Relaxed structures from a DFT study of interstitial Cl at the 90° Shockley partial in Si (Fd-3m)

They can include metastable forms and reference structures, such as a clean host or a free molecule. Learned potentials proposed many of the starting structures, and made any amorphous part.

The defect in the dipole's cell (ClSi576, charge -1), relaxed in r2SCAN:
577
Lattice="18.8602 -18.9094 0.0129 21.0645 18.9094 -0.0214 0 0 15.3992" pbc="T T T"
Si 19.661 -16.148 0.025
Si 21.845 -15.344 0.024
Si 15.085 -13.001 0.016
Si 21.75 -12.987 0.016
Si 17.303 -12.205 0.019
Si 23.932 -12.153 0.013
Si 10.547 -9.886 0.013
Si 17.263 -9.843 0.014
Si 23.907 -9.811 0.008
Si 19.486 -9.059 0.013
Si 19.505 -6.701 0.014
Si 8.261 -5.892 0.009
Si 15.063 -5.904 0.006
Si 21.727 -5.914 0.012
Si 28.351 -5.905 0.009
Si 21.809 -3.561 0.017
Si 28.409 -3.555 0.033
Si 15.156 -3.537 0.006
Si 3.693 -2.76 0.022
Si 17.426 -2.762 0.007
Si 24.028 -2.771 0.018
Si 17.708 -0.41 0.015
Si 36.815 -0.408 0.006
Si 19.938 0.399 0.005
Si 26.325 0.373 0.036
Si 20.241 2.747 0.01
Si 34.051 2.698 0.02
Si 7.346 2.794 0.003
Si 13.74 2.896 0.016
Si 22.49 3.543 0.01
Si 36.252 3.546 0.011
Si 15.948 3.606 0.007
Si 29.362 5.778 -0.005
Si 16.015 5.941 0.005
Si 22.612 5.901 0.005
Si 31.61 6.618 -0.008
Si 18.225 6.713 0.002
Si 24.859 6.673 0.005
Si 24.893 9.04 0.001
Si 18.251 9.059 0.002
Si 13.856 9.838 0.01
Si 20.46 9.849 -0.002
Si 27.131 9.816 0.006
Si 13.839 12.172 0.031
Si 20.43 12.204 -0.004
Si 27.107 12.193 -0.002
Si 16.039 12.943 -0.013
Si 22.64 12.992 -0.004
Si 22.55 15.35 -0.004
Si 18.137 16.133 -0.003
Si 30.632 -2.82 0.092
Si 3.385 -0.397 0.093
Si 24.136 -0.414 0.064
Si 1.133 0.401 0.053
Si 7.635 0.429 0.073
Si 13.337 0.614 0.264
Si 31.234 -0.577 0.528
Si 11.128 0.62 1.258
Si 33.365 -0.607 1.679
Si 11.715 -3.432 1.807
Si 10.577 2.873 1.76
Si 18.434 -12.989 1.942
Si 25.032 -12.955 1.923
Si 13.9 -12.268 1.937
Si 20.639 -12.197 1.939
Si 13.892 -9.875 1.93
Si 20.601 -9.842 1.934
Si 27.192 -9.811 1.904
Si 9.432 -9.056 1.938
Si 16.13 -9.072 1.94
Si 29.409 -9.082 1.917
Si 22.808 -9.041 1.935
Si 29.406 -6.762 1.918
Si 9.435 -6.65 1.928
Si 16.157 -6.696 1.944
Si 22.83 -6.692 1.932
Si 18.4 -5.916 1.942
Si 25.045 -5.907 1.923
Si 11.684 -5.833 1.869
Si 18.492 -3.553 1.948
Si 25.122 -3.557 1.928
Si 33.767 -2.898 1.925
Si 20.734 -2.759 1.945
Si 27.337 -2.779 1.946
Si 14.048 -2.706 1.911
Si 27.545 -0.424 1.862
Si 23.579 2.746 1.937
Si 4.088 2.76 1.939
Si 16.957 2.752 1.937
Si 32.739 3.366 1.922
Si 19.18 3.548 1.938
Si 25.884 3.499 1.929
Si 6.236 3.611 1.908
Si 12.71 3.736 1.92
Si 32.724 5.782 1.916
Si 19.293 5.904 1.93
Si 25.978 5.87 1.927
Si 12.736 6.045 1.925
Si 28.253 6.602 1.937
Si 14.951 6.744 1.928
Si 21.518 6.698 1.93
Si 8.347 6.776 1.861
Si 28.269 9.007 1.926
Si 14.958 9.072 1.932
Si 21.556 9.058 1.927
Si 23.783 9.843 1.925
Si 17.159 9.85 1.927
Si 17.128 12.192 1.927
Si 23.761 12.207 1.925
Si 19.322 12.987 1.924
Si 25.985 13.002 1.924
Si 19.232 15.336 1.923
Si 21.417 16.14 1.923
Si 21.132 18.502 1.947
Si 16.348 -16.148 1.951
Si 18.544 -15.345 1.951
Si 31.602 -6 1.99
Si 31.585 -3.675 2.032
Si 4.842 -3.54 1.951
Si 7.064 -2.709 1.958
Si 14.513 -0.375 2.011
Si 20.918 -0.4 1.972
Si 4.502 0.414 2.014
Si 16.727 0.399 1.966
Si 23.136 0.413 1.979
Si 37.775 0.406 1.952
Si 30.377 2.626 1.988
Si 6.81 -0.34 2.113
Si 29.797 0.313 2.163
Si 11.228 -0.343 3.462
Si 34.291 0.329 3.697
Si 9.472 3.69 3.697
Si 26.091 -9.064 3.837
Si 12.775 -9.044 3.847
Si 26.092 -6.737 3.846
Si 12.788 -6.644 3.826
Si 28.307 -6.034 3.84
Si 28.326 -3.727 3.844
Si 10.657 -2.653 3.754
Si 24.269 -0.404 3.844
Si 36.598 -0.415 3.797
Si 26.501 0.361 3.791
Si 33.995 2.692 3.827
Si 13.679 2.787 3.828
Si 36.219 3.523 3.838
Si 9.454 6.015 3.763
Si 31.61 6.616 3.849
Si 24.87 6.686 3.848
Si 11.645 6.782 3.847
Si 11.642 9.101 3.849
Si 24.91 9.059 3.846
Si 27.154 9.848 3.844
Si 27.151 12.241 3.842
Si 22.628 12.983 3.849
Si 22.531 15.339 3.848
Si 18.121 16.145 3.841
Si 19.661 -16.149 3.877
Si 21.844 -15.343 3.874
Si 15.07 -13.02 3.859
Si 21.742 -12.992 3.865
Si 17.293 -12.22 3.863
Si 23.932 -12.192 3.858
Si 10.547 -9.887 3.859
Si 17.263 -9.855 3.86
Si 23.893 -9.849 3.856
Si 19.488 -9.064 3.859
Si 19.516 -6.704 3.858
Si 15.046 -5.878 3.867
Si 21.74 -5.906 3.857
Si 8.325 -5.814 3.862
Si 21.834 -3.551 3.856
Si 34.826 -3.607 3.882
Si 15.112 -3.501 3.875
Si 8.314 -3.398 3.855
Si 3.667 -2.77 3.869
Si 24.059 -2.758 3.851
Si 17.399 -2.749 3.876
Si 3.354 -0.408 3.883
Si 17.663 -0.395 3.947
Si 1.125 0.402 3.874
Si 13.419 0.428 3.902
Si 19.911 0.403 3.92
Si 26.974 2.691 3.872
Si 20.247 2.751 3.866
Si 7.303 2.894 3.859
Si 29.319 3.407 3.94
Si 15.896 3.553 3.856
Si 22.498 3.55 3.861
Si 29.354 5.805 3.896
Si 15.993 5.903 3.851
Si 22.62 5.911 3.855
Si 18.206 6.693 3.854
Si 18.239 9.044 3.852
Si 13.861 9.821 3.862
Si 20.449 9.839 3.853
Si 13.847 12.144 3.881
Si 20.42 12.195 3.852
Si 16.027 12.961 3.858
Si 30.468 -2.875 3.965
Si 7.719 0.605 4.125
Si 29.892 -0.618 4.39
Si 9.916 0.612 5.129
Si 27.71 -0.612 5.523
Si 10.449 2.857 5.629
Si 11.704 -3.443 5.74
Si 33.443 -0.417 5.733
Si 37.678 0.383 5.747
Si 8.361 6.755 5.713
Si 16.302 -16.165 5.793
Si 18.511 -15.365 5.795
Si 18.417 -13.005 5.792
Si 25.029 -12.941 5.796
Si 13.943 -12.22 5.784
Si 20.625 -12.211 5.79
Si 20.589 -9.855 5.787
Si 13.916 -9.843 5.77
Si 27.197 -9.823 5.757
Si 9.432 -9.061 5.787
Si 16.15 -9.055 5.783
Si 22.796 -9.059 5.78
Si 29.402 -9.059 5.786
Si 9.434 -6.659 5.785
Si 16.177 -6.688 5.78
Si 22.816 -6.711 5.782
Si 29.399 -6.738 5.788
Si 31.607 -6.002 5.81
Si 18.421 -5.91 5.784
Si 25.026 -5.938 5.773
Si 11.678 -5.841 5.764
Si 31.577 -3.68 5.844
Si 4.83 -3.56 5.781
Si 18.521 -3.551 5.784
Si 25.087 -3.6 5.775
Si 27.299 -2.894 5.754
Si 20.77 -2.753 5.785
Si 33.703 -2.784 5.779
Si 7.036 -2.714 5.771
Si 14.005 -2.699 5.822
Si 21.04 -0.402 5.799
Si 4.346 0.408 5.824
Si 23.281 0.402 5.79
Si 30.632 2.668 5.841
Si 4.092 2.772 5.785
Si 16.939 2.75 5.789
Si 23.59 2.752 5.784
Si 19.173 3.545 5.786
Si 25.867 3.521 5.78
Si 32.864 3.488 5.785
Si 6.245 3.633 5.802
Si 12.657 3.594 5.755
Si 12.703 5.94 5.761
Si 19.29 5.902 5.78
Si 25.971 5.888 5.777
Si 32.787 5.862 5.772
Si 14.919 6.692 5.774
Si 21.518 6.693 5.78
Si 28.229 6.658 5.791
Si 14.945 9.027 5.778
Si 28.259 9.041 5.777
Si 21.556 9.051 5.776
Si 17.146 9.828 5.776
Si 23.784 9.832 5.774
Si 17.121 12.173 5.777
Si 23.757 12.195 5.77
Si 19.31 12.993 5.772
Si 25.98 12.984 5.768
Si 19.221 15.351 5.774
Si 21.412 16.146 5.772
Si 21.1 18.508 5.762
Si 6.545 -0.377 5.882
Si 16.544 0.41 5.863
Si 14.233 -0.334 5.955
Si 31.223 0.353 6.013
Si 9.819 -0.374 7.311
Si 10.408 -2.685 7.598
Si 26.767 0.329 7.553
Si 9.467 3.683 7.588
Si 9.444 6.006 7.641
Si 19.655 -16.152 7.717
Si 21.84 -15.348 7.719
Si 15.073 -13.015 7.715
Si 21.746 -12.991 7.714
Si 17.294 -12.211 7.717
Si 23.928 -12.16 7.712
Si 10.552 -9.88 7.714
Si 17.264 -9.845 7.713
Si 23.9 -9.819 7.707
Si 12.786 -9.063 7.697
Si 19.489 -9.055 7.712
Si 26.105 -9.037 7.683
Si 12.812 -6.676 7.675
Si 19.519 -6.694 7.713
Si 26.123 -6.7 7.697
Si 8.262 -5.892 7.709
Si 15.066 -5.902 7.706
Si 21.747 -5.9 7.71
Si 28.334 -5.941 7.712
Si 28.379 -3.604 7.707
Si 34.8 -3.594 7.699
Si 8.189 -3.517 7.7
Si 15.159 -3.535 7.706
Si 21.849 -3.541 7.711
Si 3.693 -2.762 7.718
Si 17.43 -2.759 7.707
Si 24.084 -2.747 7.701
Si 17.715 -0.408 7.714
Si 24.437 -0.404 7.653
Si 36.67 -0.405 7.705
Si 34.411 0.311 7.743
Si 1.12 0.397 7.723
Si 19.952 0.398 7.699
Si 20.25 2.747 7.709
Si 27.024 2.69 7.663
Si 34.013 2.669 7.716
Si 7.346 2.792 7.703
Si 13.736 2.899 7.718
Si 29.335 3.436 7.7
Si 22.504 3.542 7.71
Si 36.219 3.527 7.706
Si 15.943 3.611 7.709
Si 29.363 5.825 7.697
Si 16.013 5.945 7.706
Si 22.616 5.901 7.706
Si 31.617 6.628 7.697
Si 18.223 6.716 7.703
Si 24.864 6.671 7.707
Si 11.645 6.754 7.682
Si 24.896 9.038 7.703
Si 11.642 9.078 7.689
Si 18.249 9.062 7.702
Si 13.861 9.808 7.699
Si 27.133 9.817 7.709
Si 20.458 9.853 7.698
Si 13.845 12.13 7.708
Si 20.428 12.208 7.695
Si 27.108 12.194 7.7
Si 16.02 12.97 7.69
Si 22.638 12.993 7.694
Si 22.549 15.351 7.693
Si 18.107 16.146 7.695
Si 30.587 -2.881 7.799
Si 3.377 -0.4 7.776
Si 7.639 0.428 7.772
Si 13.328 0.618 7.968
Si 31.063 -0.611 8.144
Si 11.124 0.622 8.963
Si 11.716 -3.431 9.506
Si 10.574 2.875 9.463
Si 16.346 -16.15 9.637
Si 18.541 -15.344 9.642
Si 18.435 -12.989 9.638
Si 25.029 -12.956 9.623
Si 13.903 -12.267 9.639
Si 20.64 -12.195 9.637
Si 13.895 -9.874 9.629
Si 20.605 -9.84 9.634
Si 27.186 -9.813 9.607
Si 9.434 -9.054 9.641
Si 16.134 -9.069 9.639
Si 29.397 -9.08 9.629
Si 22.812 -9.036 9.635
Si 29.392 -6.759 9.635
Si 16.163 -6.692 9.641
Si 22.84 -6.686 9.634
Si 9.436 -6.649 9.629
Si 18.409 -5.911 9.638
Si 25.055 -5.9 9.626
Si 11.685 -5.832 9.569
Si 4.842 -3.54 9.649
Si 18.508 -3.547 9.641
Si 25.142 -3.549 9.628
Si 33.717 -2.865 9.641
Si 20.757 -2.753 9.631
Si 27.361 -2.779 9.635
Si 14.048 -2.705 9.609
Si 33.125 -0.591 9.612
Si 21.012 -0.4 9.617
Si 27.613 -0.433 9.601
Si 23.277 0.391 9.566
Si 37.774 0.406 9.595
Si 23.615 2.737 9.624
Si 4.085 2.76 9.635
Si 16.957 2.756 9.635
Si 32.749 3.366 9.628
Si 19.182 3.549 9.633
Si 25.919 3.48 9.619
Si 6.233 3.61 9.606
Si 12.707 3.737 9.623
Si 32.729 5.781 9.622
Si 19.294 5.904 9.627
Si 25.991 5.858 9.621
Si 12.734 6.045 9.629
Si 28.259 6.612 9.649
Si 14.95 6.744 9.631
Si 21.52 6.697 9.628
Si 8.343 6.774 9.563
Si 28.271 9.013 9.632
Si 14.957 9.071 9.635
Si 21.557 9.057 9.625
Si 23.784 9.842 9.624
Si 17.156 9.855 9.623
Si 17.124 12.197 9.617
Si 23.761 12.207 9.623
Si 19.317 12.993 9.619
Si 25.985 13.002 9.624
Si 19.225 15.343 9.612
Si 21.412 16.143 9.613
Si 21.128 18.504 9.612
Si 31.61 -6.079 9.661
Si 31.595 -3.785 9.693
Si 7.063 -2.709 9.657
Si 14.512 -0.374 9.707
Si 4.496 0.413 9.702
Si 16.725 0.402 9.659
Si 30.392 2.649 9.665
Si 6.805 -0.341 9.808
Si 29.811 0.351 9.817
Si 11.227 -0.344 11.164
Si 31.169 -0.589 11.446
Si 34.471 0.34 11.379
Si 9.469 3.692 11.398
Si 12.778 -9.042 11.546
Si 26.108 -9.031 11.539
Si 12.79 -6.642 11.524
Si 24.062 -2.762 11.548
Si 10.657 -2.653 11.454
Si 24.24 -0.405 11.527
Si 36.725 -0.392 11.506
Si 1.127 0.406 11.548
Si 26.459 0.386 11.459
Si 34.03 2.684 11.525
Si 13.68 2.785 11.526
Si 22.508 3.539 11.544
Si 36.237 3.528 11.533
Si 22.625 5.902 11.547
Si 9.454 6.017 11.464
Si 24.875 6.677 11.541
Si 11.645 6.785 11.55
Si 18.239 9.043 11.545
Si 24.911 9.053 11.543
Si 20.448 9.84 11.549
Si 27.154 9.847 11.549
Si 20.419 12.196 11.545
Si 27.15 12.241 11.544
Si 22.627 12.984 11.545
Si 22.531 15.341 11.541
Si 18.133 16.154 11.535
Si 19.663 -16.144 11.57
Si 21.846 -15.337 11.571
Si 15.083 -13.017 11.557
Si 21.748 -12.984 11.563
Si 17.301 -12.214 11.562
Si 23.939 -12.178 11.558
Si 10.551 -9.886 11.561
Si 17.268 -9.85 11.559
Si 23.908 -9.829 11.556
Si 19.491 -9.061 11.558
Si 19.518 -6.702 11.557
Si 26.127 -6.692 11.552
Si 15.049 -5.876 11.563
Si 21.74 -5.905 11.555
Si 28.341 -5.932 11.558
Si 8.324 -5.813 11.563
Si 21.836 -3.551 11.554
Si 28.398 -3.591 11.561
Si 34.834 -3.602 11.561
Si 15.117 -3.498 11.569
Si 8.313 -3.397 11.555
Si 3.666 -2.769 11.564
Si 30.605 -2.848 11.593
Si 17.406 -2.747 11.566
Si 3.354 -0.406 11.572
Si 17.689 -0.396 11.619
Si 13.42 0.426 11.6
Si 19.95 0.398 11.567
Si 20.255 2.747 11.554
Si 26.996 2.7 11.589
Si 7.299 2.896 11.559
Si 29.359 3.389 11.648
Si 15.896 3.556 11.556
Si 29.368 5.793 11.6
Si 15.992 5.908 11.554
Si 31.619 6.619 11.554
Si 18.207 6.692 11.55
Si 11.643 9.106 11.553
Si 13.865 9.825 11.569
Si 13.855 12.146 11.584
Si 16.036 12.966 11.55
Si 7.712 0.605 11.824
Si 9.91 0.611 12.828
Si 10.447 2.856 13.328
Si 11.705 -3.443 13.439
Si 33.697 -0.411 13.43
Si 37.786 0.404 13.447
Si 8.363 6.764 13.413
Si 16.325 -16.156 13.491
Si 18.528 -15.356 13.497
Si 18.426 -12.998 13.491
Si 25.032 -12.935 13.496
Si 13.958 -12.208 13.482
Si 20.632 -12.207 13.49
Si 20.59 -9.853 13.486
Si 13.922 -9.835 13.47
Si 27.205 -9.809 13.456
Si 9.43 -9.062 13.486
Si 16.154 -9.05 13.482
Si 22.796 -9.059 13.48
Si 29.407 -9.035 13.483
Si 9.433 -6.659 13.484
Si 16.177 -6.685 13.478
Si 22.806 -6.716 13.484
Si 29.417 -6.706 13.487
Si 31.625 -5.967 13.514
Si 18.418 -5.909 13.481
Si 25.015 -5.945 13.478
Si 11.678 -5.841 13.462
Si 4.826 -3.557 13.48
Si 18.515 -3.551 13.479
Si 25.058 -3.614 13.487
Si 31.62 -3.641 13.533
Si 27.272 -2.906 13.488
Si 20.76 -2.755 13.48
Si 33.769 -2.787 13.48
Si 7.033 -2.713 13.471
Si 14.008 -2.7 13.519
Si 27.05 -0.604 13.462
Si 21.002 -0.402 13.485
Si 4.334 0.409 13.524
Si 16.565 0.406 13.546
Si 23.223 0.406 13.475
Si 30.722 2.639 13.523
Si 16.944 2.748 13.483
Si 4.09 2.775 13.485
Si 23.574 2.75 13.481
Si 19.177 3.54 13.477
Si 25.851 3.521 13.479
Si 32.915 3.508 13.477
Si 6.243 3.637 13.502
Si 12.658 3.591 13.454
Si 12.705 5.936 13.459
Si 19.292 5.899 13.475
Si 25.97 5.886 13.476
Si 32.807 5.877 13.473
Si 28.234 6.64 13.493
Si 14.918 6.699 13.48
Si 21.521 6.688 13.473
Si 14.943 9.038 13.489
Si 21.556 9.048 13.471
Si 28.26 9.03 13.479
Si 17.15 9.822 13.472
Si 23.783 9.83 13.47
Si 17.13 12.163 13.465
Si 23.756 12.195 13.466
Si 19.317 12.989 13.47
Si 25.977 12.987 13.468
Si 19.232 15.345 13.463
Si 21.422 16.147 13.47
Si 21.167 18.515 13.47
Si 6.538 -0.375 13.583
Si 14.247 -0.336 13.647
Si 31.505 0.336 13.634
Cl 28.925 0.194 13.919
Si 9.816 -0.374 15.01
Si 10.408 -2.685 15.296
Si 9.467 3.684 15.286
Si 9.446 6.008 15.338
Si 12.783 -9.067 15.396
Si 26.114 -9.024 15.383
Si 12.809 -6.679 15.374
Si 26.137 -6.682 15.397
Si 34.84 -3.634 15.387
Si 8.188 -3.516 15.399
Si 34.625 0.377 15.383
Si 26.96 2.682 15.378
Si 29.338 3.365 15.384
Si 11.649 6.755 15.376
Si 11.648 9.08 15.379
